Relaxed structures from a DFT study of these cases:
- an O vacancy near the interface of amorphous Al2O3 on amorphous InGaZn4O7
- an O vacancy with added 2 H near the interface of amorphous Al2O3 on amorphous InGaZn4O7

They can include metastable forms and reference structures, such as a clean host or a free molecule. Learned potentials proposed many of the starting structures, and made any amorphous part.

A periodic cell (Al52Ga11H2In11O154Zn44, charge +2), relaxed in r2SCAN:
274
Lattice="11 0 0 0 11 0 0 0 25.5228" pbc="T T T"
O 2.148 0.32 0.009
Al 3.593 1.347 0.039
Zn 3.536 4.412 0.041
Zn 0.53 1.345 0.191
O 5.542 3.987 0.158
Al 10.621 4.602 0.34
Zn 2.234 6.947 0.34
O 8.499 7.653 0.287
Zn 10.495 7.911 0.407
Zn 5.049 8.637 0.376
Ga 6.632 0.506 0.51
In 7.325 5.716 0.514
O 6.979 9.727 0.593
O 3.174 8.823 0.786
Zn 8.591 2.371 1.383
O 5.982 7.167 1.447
O 2.93 5.597 1.454
O 3.94 1.889 1.692
O 10.397 1.631 1.834
O 7.718 4.092 2.031
O 6.854 1.437 2.108
O 0.807 7.624 2.091
In 7.706 8.478 2.14
O 10.731 4.553 2.16
In 5.628 3.204 2.275
Zn 4.4 6.515 2.39
Zn 1.299 5.751 2.612
Zn 2.33 8.905 2.612
Zn 10.744 10.973 2.795
O 9.508 9.494 2.904
Ga 3.046 0.958 3.047
O 1.671 10.688 3.052
Zn 0.34 2.814 3.154
O 4.778 4.842 3.323
O 8.596 6.886 3.275
Zn 10.498 7.856 3.549
In 8.978 4.758 3.616
O 3.741 7.904 3.619
O 6.94 9.641 3.674
Zn 6.332 0.598 3.792
O 2.14 2.444 3.779
O 4.415 10.954 3.753
O 5.311 2.442 4.437
Zn 5.175 9.031 4.394
O 1.87 5.481 4.481
Ga 8.678 10.111 4.584
O 10.241 3.379 4.731
In 3.329 3.877 4.702
O 10.338 0.197 4.811
Zn 5.651 5.774 4.796
O 0.898 8.387 4.861
O 7.462 4.952 5.089
Zn 2.573 7.305 5.109
Ga 8.125 7.005 5.168
O 7.721 0.549 5.342
O 9.927 6.272 5.346
Zn 1.082 10.354 5.263
O 6.322 7.423 5.416
Zn 4.411 0.71 5.613
O 8.891 8.665 5.729
Zn 9.567 1.675 5.86
In 0.346 4.858 5.895
O 2.565 0.378 6.119
In 6.353 3.303 6.101
O 4.619 4.69 6.112
O 5.064 9.853 6.184
In 10.737 8.012 6.648
O 1.873 3.635 6.695
O 3.397 7.757 6.8
Zn 6.695 10.823 6.851
Zn 1.594 1.695 7.033
O 8.23 2.672 6.98
O 5.552 1.523 7.112
H 8.548 3.576 7.248
Zn 5.503 8.198 7.166
O 0.917 9.605 7.321
Zn 3.044 9.687 7.265
O 0.753 6.282 7.487
O 10.753 1.585 7.598
Zn 4.802 5.237 7.971
H 9.414 7.728 8.083
O 6.349 4.098 8.207
Zn 2.484 6.917 8.246
O 9.152 4.717 8.37
O 6.808 9.652 8.367
Ga 2.145 3.898 8.544
O 5.814 6.817 8.473
Zn 4.305 1.204 8.57
Zn 0.21 10.874 8.567
Zn 6.979 2.393 8.772
Zn 10.071 2.975 8.768
O 2.657 2.156 8.882
Zn 7.476 5.591 8.857
O 3.942 10.33 8.894
Zn 10.549 5.82 9.028
O 3.26 5.198 9.141
In 8.392 8.707 9.282
O 0.598 4.032 9.54
O 9.665 10.302 9.635
O 2.485 7.752 9.922
O 5.777 1.393 9.962
O 8.632 2.22 10.019
Zn 5.764 10.268 10.026
O 1.269 0.013 10.217
O 7.687 7.023 10.325
Zn 5.644 7.306 10.349
O 10.595 7.053 10.462
Ga 8.691 0.473 10.745
In 2.948 9.662 10.659
In 2.183 1.746 10.982
Zn 3.558 5.145 11.22
Ga 1.245 7.305 11.174
O 4.894 8.88 11.212
O 7.397 10.269 11.163
O 6.603 3.89 11.348
Ga 5.397 2.446 11.415
Ga 8.369 3.488 11.413
Zn 10.899 10.06 11.402
O 3.733 3.217 11.508
Zn 0.488 4.436 11.495
O 9.575 4.809 11.707
O 3.556 0.363 11.796
Zn 9.039 6.987 11.755
O 5.034 6.194 11.898
O 9.887 0.539 12.107
O 1.813 5.768 12.099
O 1.299 8.904 12.073
O 0.793 2.679 12.226
O 9.464 8.729 12.608
Zn 6.476 5.314 12.797
O 8.424 2.491 12.987
Zn 4.784 7.888 12.956
Zn 7.792 9.643 12.989
O 5.655 1.59 13.128
Ga 10.243 2.003 13.207
Al 4.145 0.511 13.424
O 8.064 6.252 13.536
Zn 9.718 5.298 13.741
Zn 0.054 8.615 13.682
O 3.064 7.524 13.863
Al 2.052 6.065 14.042
Zn 4.322 3.26 14.09
O 6.427 8.358 14.053
Ga 7.054 2.355 14.207
Zn 1.633 2.637 14.185
O 2.736 4.401 14.239
O 0.228 6.665 14.16
O 3.246 1.631 14.331
O 6.201 4.063 14.326
O 4.268 9.952 14.312
O 10.462 3.695 14.367
O 0.247 1.213 14.456
O 7.239 10.694 14.572
Al 7.621 7.315 14.937
Al 2.894 8.897 14.947
O 1.271 9.605 14.865
Al 5.836 9.768 15.23
Al 0.379 10.961 15.599
O 7.79 1.881 15.82
O 9.123 7.781 15.802
O 1.792 6.013 15.944
Al 8.137 0.173 16.004
O 4.329 5.69 15.992
Al 0.144 6.728 16.009
O 9.71 10.39 15.956
Al 10.737 3.751 16.097
Al 2.945 4.439 16.144
Al 5.89 4.786 16.059
O 1.474 3.241 16.243
O 4.608 3.246 16.156
O 6.808 6.386 16.163
O 5.342 0.155 16.534
O 10.1 5.398 16.546
O 3.21 8.394 16.596
O 6.443 8.911 16.668
O 7.383 4.164 16.988
Al 9.732 8.939 16.982
O 0.874 0.522 17.107
Al 4.833 1.775 17.105
O 0.339 8.183 17.066
O 9.833 2.863 17.251
Al 3.517 6.497 17.403
Al 1.6 1.99 17.535
Al 8.571 5.346 17.538
Al 7.938 2.537 17.561
O 7.733 0.016 17.744
Al 6.426 7.45 17.761
Al 1.928 8.642 17.826
O 3.273 1.523 17.922
O 3.041 4.733 17.914
Al 6.08 10.242 17.967
O 6.15 2.33 18.217
O 5.04 6.524 18.404
O 7.794 6.599 18.525
O 2.425 7.191 18.628
O 9.462 9.42 18.672
O 2.215 10.023 18.843
O 1.081 2.939 18.925
O 5.938 8.805 19.038
O 8.769 1.903 19.118
Al 10.189 3.063 19.111
O 9.174 4.575 19.097
Al 3.312 0.342 19.247
O 5.073 0.121 19.315
Al 8.928 0.137 19.255
Al 2.483 4.188 19.468
Al 5.715 3.099 19.727
O 3.909 3.104 20.082
O 6.441 4.693 20.056
O 1.113 5.287 20.071
Al 8.169 5.621 20.139
Al 5.176 5.933 20.065
Al 9.981 8.507 20.076
O 0.707 8.401 20.151
O 10.658 0.237 20.271
Al 1.997 6.958 20.329
Al 1.174 10.133 20.419
O 9.293 7.005 20.469
Al 5.003 8.658 20.544
O 3.552 5.584 20.626
O 7.736 10.792 20.571
Al 6.083 0.34 20.848
O 2.43 0.428 20.793
O 10.513 3.012 20.955
O 3.277 8.349 20.975
O 5.858 2.057 21.151
O 5.832 7.176 21.166
Al 0.553 4.346 21.423
Al 10.723 1.41 21.682
O 9.503 9.181 21.672
O 5.279 9.982 21.661
Al 4.186 2.616 21.825
O 8.364 5.527 22.014
O 2.17 3.747 22.052
O 1.801 6.637 22.137
Al 9.002 7.278 22.198
Al 8.368 10.46 22.252
O 0.937 10.058 22.367
O 9.22 1.095 22.547
Al 3.257 5.341 22.493
Al 2.325 0.313 22.589
Al 2.936 8.079 22.743
O 3.929 1.146 22.793
O 4.662 4.067 22.782
O 6.814 0.308 23.021
O 1.04 1.609 22.966
O 10.778 4.79 22.975
Al 5.93 7.238 23.041
O 7.614 7.906 23.038
O 4.174 6.84 23.146
Al 8.944 4.551 23.317
O 10.401 7.479 23.299
O 7.526 3.358 23.375
Al 10.588 9.302 23.37
Al 5.048 10.569 23.388
O 3.237 9.845 23.504
Al 7.88 1.644 23.551
Al 0.793 6.351 23.656
Al 1.62 3.272 23.785
Al 5.997 4.186 23.916
O 8.928 9.908 23.933
O 2.26 5.101 24.093
O 6.466 5.857 24.102
O 5.736 8.856 24.108
O 1.903 7.868 24.225
Al 7.672 8.845 24.588
O 3.011 2.753 24.77
Al 2.091 9.569 25.014
O 5.03 0.413 25.101
O 0.38 3.187 25.141
O 9.014 4.733 25.107
O 0.266 9.542 25.091
O 8.001 1.485 25.282
O 0.312 6.15 25.433

A periodic cell (Al52Ga11H2In11O154Zn44, charge +2), relaxed in r2SCAN:
274
Lattice="11 0 0 0 11 0 0 0 25.5228" pbc="T T T"
O 2.171 0.321 0.016
Al 3.615 1.35 0.047
Zn 3.572 4.403 0.043
Zn 0.549 1.338 0.194
O 5.571 3.979 0.16
Al 10.641 4.599 0.336
Zn 2.276 6.931 0.316
O 8.521 7.657 0.286
Zn 10.519 7.911 0.433
Zn 5.055 8.626 0.367
Ga 6.653 0.505 0.505
In 7.348 5.725 0.524
O 6.999 9.727 0.593
O 3.182 8.818 0.781
Zn 8.626 2.35 1.38
O 2.979 5.598 1.446
O 5.985 7.173 1.423
O 3.974 1.894 1.699
O 10.425 1.601 1.839
O 7.753 4.071 2.022
O 6.895 1.421 2.104
O 0.823 7.606 2.103
In 7.714 8.483 2.143
O 10.77 4.535 2.153
In 5.683 3.195 2.286
Zn 4.439 6.509 2.407
Zn 1.343 5.731 2.584
Zn 2.341 8.893 2.608
Zn 10.756 10.93 2.793
O 9.546 9.425 2.924
Ga 3.078 0.95 3.047
O 1.699 10.687 3.045
Zn 0.363 2.779 3.166
O 8.45 6.837 3.24
O 4.836 4.836 3.338
In 9.013 4.758 3.589
Zn 10.532 7.787 3.584
O 3.784 7.923 3.605
O 6.98 9.656 3.697
Zn 6.393 0.618 3.813
O 2.183 2.442 3.789
O 4.466 10.979 3.756
O 1.971 5.479 4.442
Zn 5.202 9.051 4.401
O 5.47 2.448 4.472
Ga 8.713 10.081 4.602
O 10.252 3.357 4.723
In 3.404 3.856 4.704
O 10.35 0.177 4.802
Zn 5.691 5.74 4.843
O 0.958 8.416 4.86
O 7.54 4.96 5.137
O 10.046 6.29 5.081
Zn 2.617 7.319 5.085
Ga 8.135 6.967 5.151
Zn 1.126 10.376 5.239
O 7.764 0.529 5.396
O 6.333 7.407 5.454
Zn 4.479 0.75 5.61
O 8.923 8.605 5.727
In 0.407 4.876 5.781
Zn 9.518 1.654 5.894
O 2.629 0.383 6.08
O 4.683 4.622 6.143
In 6.527 3.305 6.188
O 5.078 9.865 6.194
In 10.788 8.054 6.633
O 1.861 3.629 6.662
O 3.404 7.759 6.785
Zn 6.703 10.822 6.889
Zn 1.627 1.685 6.957
O 5.579 1.544 7.147
O 8.386 2.694 7.227
Zn 5.483 8.176 7.163
Zn 3.097 9.705 7.249
O 1.003 9.598 7.331
O 0.749 6.28 7.412
O 10.827 1.44 7.519
H 8.732 4.58 7.476
O 8.89 5.444 7.91
Zn 4.692 5.123 8.015
H 9.56 7.962 8.147
Zn 2.49 6.923 8.223
O 6.331 4.12 8.305
O 6.77 9.614 8.379
Ga 1.969 3.88 8.519
O 5.565 6.813 8.53
Zn 4.277 1.263 8.581
Zn 9.913 2.735 8.585
Zn 0.252 10.819 8.582
Zn 7 2.371 8.761
O 2.59 2.182 8.905
Zn 7.237 5.756 8.884
Zn 10.491 5.86 8.906
O 3.926 10.379 8.913
O 3.104 5.153 9.15
O 0.287 4.014 9.337
In 8.389 8.77 9.322
O 9.656 10.379 9.651
O 2.463 7.756 9.905
O 5.764 1.414 9.97
Zn 5.729 10.291 10.027
O 8.635 2.255 10.076
O 1.251 0.012 10.256
O 7.6 7.1 10.33
O 10.555 6.993 10.419
Zn 5.524 7.356 10.378
In 2.917 9.666 10.665
Ga 8.67 0.504 10.787
In 2.173 1.743 11.005
Ga 1.201 7.293 11.132
Zn 3.501 5.133 11.229
O 7.376 10.279 11.152
O 4.849 8.926 11.259
Ga 5.373 2.451 11.427
Ga 8.315 3.507 11.449
O 6.556 3.907 11.386
Zn 0.38 4.442 11.366
Zn 10.872 10.084 11.422
O 3.708 3.215 11.528
O 9.501 4.849 11.689
Zn 8.99 6.975 11.731
O 3.537 0.365 11.812
O 4.966 6.199 11.912
O 1.734 5.739 12.055
O 1.249 8.878 12.05
O 9.833 0.518 12.178
O 0.729 2.716 12.156
O 9.426 8.713 12.577
Zn 6.423 5.34 12.814
O 8.407 2.515 13.012
Zn 4.747 7.894 12.983
Zn 7.766 9.643 12.985
O 5.64 1.591 13.141
Ga 10.229 2.024 13.208
Al 4.125 0.515 13.438
O 8.028 6.257 13.542
Zn 9.686 5.307 13.738
Zn 0.016 8.611 13.663
O 3.012 7.521 13.849
Al 1.999 6.06 14.017
Zn 4.308 3.267 14.1
O 0.187 6.671 14.144
O 6.397 8.358 14.06
Ga 7.029 2.367 14.221
Zn 1.619 2.675 14.162
O 2.722 4.414 14.219
O 3.222 1.647 14.328
O 6.181 4.075 14.336
O 4.239 9.952 14.325
O 0.27 1.232 14.427
O 10.463 3.713 14.357
O 7.221 10.688 14.573
O 1.241 9.604 14.842
Al 7.601 7.324 14.943
Al 2.86 8.891 14.943
Al 5.814 9.771 15.238
Al 0.373 10.977 15.574
O 7.777 1.883 15.823
O 9.111 7.8 15.793
O 1.748 6.001 15.916
O 9.705 10.409 15.943
Al 8.123 0.174 16
O 4.313 5.705 15.989
Al 0.113 6.74 15.996
Al 10.732 3.768 16.093
Al 2.918 4.465 16.135
Al 5.874 4.793 16.069
O 1.467 3.252 16.236
O 4.598 3.256 16.162
O 6.8 6.391 16.174
O 5.335 0.162 16.536
O 10.074 5.408 16.535
O 3.188 8.388 16.589
O 6.429 8.913 16.671
O 7.37 4.167 16.99
Al 9.73 8.958 16.974
O 0.879 0.526 17.083
Al 4.83 1.784 17.11
O 0.329 8.186 17.06
O 9.83 2.871 17.242
Al 3.526 6.506 17.415
Al 1.6 1.994 17.522
Al 8.557 5.349 17.538
Al 7.937 2.542 17.56
O 7.73 0.013 17.742
Al 6.427 7.458 17.77
Al 1.915 8.643 17.83
O 3.27 1.528 17.923
O 3.029 4.748 17.907
Al 6.076 10.248 17.972
O 6.15 2.332 18.219
O 5.045 6.523 18.409
O 7.793 6.605 18.532
O 2.426 7.196 18.631
O 9.467 9.427 18.667
O 2.211 10.03 18.837
O 1.081 2.942 18.913
O 5.938 8.809 19.041
O 8.775 1.904 19.111
Al 10.192 3.067 19.107
O 9.173 4.575 19.092
Al 3.312 0.345 19.246
O 5.073 0.125 19.318
Al 8.931 0.139 19.254
Al 2.484 4.188 19.46
Al 5.719 3.103 19.729
O 3.912 3.113 20.079
O 6.448 4.696 20.059
O 1.121 5.285 20.074
Al 8.177 5.623 20.143
Al 5.185 5.936 20.073
O 0.713 8.403 20.145
Al 9.986 8.509 20.07
O 10.664 0.24 20.267
Al 2.005 6.958 20.333
Al 1.177 10.135 20.42
O 9.305 7.005 20.465
O 3.559 5.59 20.629
Al 5.008 8.661 20.55
O 7.739 10.795 20.568
O 2.434 0.429 20.793
Al 6.087 0.346 20.854
O 10.525 3.014 20.95
O 3.281 8.353 20.975
O 5.86 2.064 21.151
O 5.84 7.18 21.17
Al 0.566 4.344 21.427
Al 10.734 1.412 21.68
O 9.508 9.181 21.665
O 5.284 9.986 21.663
Al 4.187 2.625 21.827
O 8.376 5.531 22.014
O 2.185 3.745 22.056
O 1.811 6.637 22.139
Al 9.014 7.284 22.195
Al 8.378 10.462 22.248
O 0.944 10.058 22.366
O 9.23 1.096 22.54
Al 3.269 5.346 22.499
Al 2.335 0.314 22.589
Al 2.944 8.084 22.743
O 3.937 1.15 22.79
O 4.676 4.073 22.785
O 6.824 0.315 23.012
O 1.051 1.61 22.965
O 10.79 4.793 22.976
Al 5.942 7.243 23.047
O 7.626 7.909 23.038
O 4.184 6.847 23.149
Al 8.957 4.558 23.319
O 10.411 7.482 23.296
O 7.542 3.362 23.371
Al 10.599 9.303 23.377
Al 5.059 10.572 23.39
Al 7.893 1.647 23.545
O 3.247 9.849 23.504
Al 0.8 6.355 23.656
Al 1.636 3.27 23.791
Al 6.016 4.19 23.919
O 8.941 9.912 23.929
O 2.276 5.102 24.097
O 6.48 5.861 24.107
O 5.749 8.863 24.106
O 1.91 7.873 24.222
Al 7.691 8.844 24.591
O 3.027 2.751 24.775
Al 2.103 9.571 25.018
O 5.048 0.417 25.099
O 0.392 3.179 25.139
O 9.032 4.74 25.108
O 0.279 9.546 25.098
O 8.021 1.483 25.274
O 0.333 6.151 25.435

A periodic cell (Al52Ga11H2In11O154Zn44), relaxed in r2SCAN:
274
Lattice="11 0 0 0 11 0 0 0 25.5228" pbc="T T T"
Al 3.57 1.31 0.052
Zn 3.53 4.325 0.098
Zn 0.511 1.31 0.23
O 5.473 3.866 0.176
Zn 2.34 6.84 0.191
O 8.535 7.734 0.188
Al 10.629 4.574 0.333
Zn 5.033 8.615 0.359
Ga 6.6 0.454 0.491
Zn 10.492 7.879 0.518
O 6.965 9.69 0.582
In 7.467 5.771 0.66
O 3.136 8.771 0.758
Zn 8.582 2.217 1.419
O 2.905 5.575 1.442
O 5.883 7.18 1.413
O 3.896 1.815 1.712
O 10.384 1.491 1.867
O 7.694 3.861 2.015
O 6.818 1.304 2.103
O 10.774 4.446 2.128
In 7.677 8.385 2.128
O 0.721 7.609 2.218
In 5.633 3.121 2.294
Zn 4.373 6.486 2.403
O 8.418 6.467 2.51
Zn 1.263 5.727 2.556
Zn 2.304 8.844 2.571
Zn 10.71 10.838 2.87
O 9.476 9.302 3.035
O 1.632 10.606 3.045
Ga 2.991 0.892 3.073
Zn 0.293 2.753 3.172
O 4.713 4.777 3.288
In 8.92 4.714 3.522
O 3.666 7.86 3.65
O 6.875 9.549 3.637
Zn 6.263 0.547 3.796
O 2.105 2.398 3.781
Zn 10.499 7.724 3.754
O 4.365 10.879 3.765
O 5.362 2.396 4.411
O 1.828 5.479 4.447
Zn 5.137 8.963 4.403
Ga 8.561 10.05 4.555
O 10.19 3.354 4.726
In 3.281 3.836 4.716
Zn 5.61 5.66 4.748
O 10.24 0.11 4.857
O 9.762 6.241 4.942
O 7.418 4.802 5.059
Zn 2.456 7.316 5.129
O 0.725 8.335 5.184
O 7.606 0.446 5.332
O 6.3 7.277 5.436
Zn 0.985 10.308 5.422
Zn 4.375 0.659 5.596
In 0.272 4.899 5.788
Ga 8.015 6.542 5.761
O 8.668 8.609 5.814
Zn 9.466 1.601 5.918
O 2.529 0.377 6.048
O 4.601 4.602 6.097
In 6.432 3.185 6.158
O 5.033 9.743 6.219
H 8.096 8.898 6.549
O 1.804 3.65 6.652
O 3.282 7.712 6.825
Zn 6.604 10.832 6.946
O 5.43 1.459 7.049
Zn 1.589 1.697 6.979
O 8.233 2.476 7.138
Zn 5.353 8.037 7.122
In 10.716 8.166 7.132
H 8.229 6.293 7.317
Zn 3.078 9.702 7.319
O 0.544 6.16 7.507
O 1.046 9.751 7.494
O 10.782 1.566 7.584
Zn 4.713 5.114 7.971
O 6.289 4.047 8.183
Zn 2.397 6.844 8.262
O 7.001 9.647 8.387
Zn 9.76 2.917 8.531
Ga 2.016 3.871 8.515
O 5.633 6.766 8.514
Zn 4.307 1.246 8.612
Zn 0.197 10.994 8.719
Zn 7.083 2.385 8.789
Zn 7.331 5.645 8.801
O 2.642 2.171 8.883
O 4.032 10.341 8.915
O 3.153 5.165 9.129
In 8.738 8.626 9.084
Zn 10.456 5.681 9.159
O 8.882 4.57 9.286
O 0.499 3.973 9.526
O 9.696 10.343 9.839
O 5.789 1.453 9.924
O 2.452 7.796 9.884
Zn 5.883 10.249 10.02
O 8.662 2.137 10.095
O 1.32 0.07 10.318
O 7.709 7.183 10.261
O 10.595 7.146 10.381
Zn 5.704 7.38 10.355
In 2.987 9.692 10.66
Ga 8.667 0.492 10.922
In 2.263 1.801 11.016
Ga 8.503 3.749 11.106
Zn 3.58 5.185 11.189
Ga 1.23 7.345 11.154
O 4.898 8.901 11.229
O 6.68 3.969 11.315
Ga 5.512 2.511 11.388
O 7.25 10.495 11.393
O 3.819 3.266 11.545
Zn 0.533 4.444 11.49
Zn 10.943 10.145 11.495
Zn 9.034 7.028 11.717
O 3.624 0.394 11.795
O 9.692 4.977 11.828
O 5.054 6.219 11.887
O 1.832 5.817 12.093
O 1.31 8.914 12.098
O 0.831 2.703 12.246
O 9.859 0.507 12.314
O 9.445 8.695 12.677
Zn 6.521 5.338 12.765
O 8.495 2.707 12.887
Zn 4.791 7.894 12.953
Zn 7.793 9.635 13.031
O 5.716 1.678 13.129
Ga 10.238 2.092 13.22
Al 4.222 0.562 13.412
O 8.046 6.282 13.578
Zn 0.054 8.624 13.703
Zn 9.716 5.355 13.782
O 3.083 7.558 13.889
Zn 4.356 3.304 14.019
Ga 7.164 2.477 14.123
Al 2.08 6.098 14.051
O 6.381 8.348 14.103
Zn 1.662 2.672 14.191
O 0.281 6.7 14.233
O 3.284 1.673 14.301
O 6.218 4.12 14.328
O 2.764 4.441 14.256
O 4.275 10.006 14.318
O 10.519 3.78 14.401
O 0.238 1.327 14.52
O 7.232 10.661 14.618
Al 2.9 8.957 14.937
O 1.276 9.664 14.852
Al 7.604 7.335 14.96
Al 5.819 9.771 15.257
Al 0.39 0.018 15.59
O 7.825 1.915 15.77
O 9.073 7.833 15.839
Al 8.151 0.205 15.983
O 4.371 5.71 16.02
O 1.868 6.038 16.009
O 9.732 10.435 15.963
O 4.615 3.263 16.147
Al 10.773 3.784 16.118
Al 5.918 4.798 16.053
Al 0.222 6.728 16.062
Al 3.007 4.43 16.157
O 6.854 6.389 16.224
O 1.512 3.27 16.27
O 5.332 0.169 16.555
O 10.133 5.437 16.598
O 3.209 8.447 16.59
O 6.377 8.91 16.708
O 7.406 4.169 16.979
Al 9.743 8.975 16.971
O 0.91 0.527 17.113
Al 4.839 1.792 17.093
O 0.35 8.215 17.066
O 9.864 2.874 17.25
Al 3.499 6.503 17.398
Al 1.616 2.006 17.543
Al 7.963 2.55 17.535
Al 8.551 5.396 17.527
O 7.739 0.029 17.725
Al 6.416 7.47 17.799
Al 1.941 8.675 17.821
O 3.288 1.545 17.937
O 3.083 4.728 17.942
Al 6.078 10.259 17.982
O 6.163 2.342 18.202
O 5.011 6.575 18.44
O 7.772 6.608 18.573
O 2.406 7.206 18.619
O 9.467 9.427 18.67
O 1.092 2.941 18.94
O 2.223 10.036 18.86
O 8.78 1.91 19.1
Al 10.193 3.082 19.105
O 9.16 4.58 19.085
O 5.975 8.832 19.085
Al 8.929 0.145 19.241
O 5.079 0.145 19.331
Al 3.319 0.359 19.262
Al 2.496 4.186 19.489
Al 5.72 3.089 19.718
O 6.428 4.687 20.047
O 3.917 3.088 20.113
O 1.108 5.292 20.06
Al 8.163 5.614 20.144
Al 5.165 5.925 20.075
Al 9.979 8.494 20.066
O 0.706 8.409 20.159
O 10.654 0.251 20.27
Al 1.99 6.958 20.324
Al 1.161 10.143 20.425
O 9.329 6.974 20.471
O 3.544 5.564 20.638
Al 5.013 8.636 20.561
O 7.737 10.807 20.554
O 2.421 0.424 20.802
Al 6.087 0.338 20.872
O 10.507 3.035 20.948
O 3.28 8.323 20.973
O 5.891 2.066 21.153
O 5.817 7.15 21.195
Al 0.538 4.374 21.427
O 9.478 9.173 21.643
Al 10.713 1.431 21.673
O 5.262 9.976 21.656
Al 4.245 2.612 21.849
O 8.326 5.535 22.017
O 2.141 3.77 22.068
O 1.791 6.616 22.136
Al 8.985 7.287 22.186
Al 8.379 10.477 22.226
O 0.912 10.06 22.378
O 9.202 1.125 22.526
Al 3.245 5.323 22.514
Al 2.315 0.311 22.593
Al 2.931 8.065 22.734
O 3.933 1.136 22.78
O 4.671 4.067 22.819
O 1.034 1.61 22.943
O 6.8 0.312 22.984
O 10.745 4.811 22.973
O 7.596 7.911 23.022
Al 5.931 7.21 23.086
O 4.162 6.823 23.172
Al 8.904 4.575 23.339
O 10.384 7.481 23.277
O 7.506 3.365 23.405
Al 10.576 9.292 23.395
Al 5.03 10.544 23.382
Al 7.86 1.647 23.547
O 3.219 9.832 23.49
Al 0.75 6.351 23.65
Al 1.604 3.246 23.785
O 8.925 9.936 23.896
Al 5.989 4.195 24.005
O 2.254 5.094 24.12
O 5.713 8.857 24.086
O 6.478 5.861 24.21
O 1.872 7.865 24.191
Al 7.681 8.861 24.568
O 2.976 2.707 24.771
Al 2.06 9.542 25.011
O 4.999 0.38 25.084
O 0.353 3.142 25.122
O 9.027 4.739 25.114
O 0.244 9.508 25.115
O 7.977 1.429 25.267
O 0.322 6.143 25.449
O 2.124 0.289 25.51
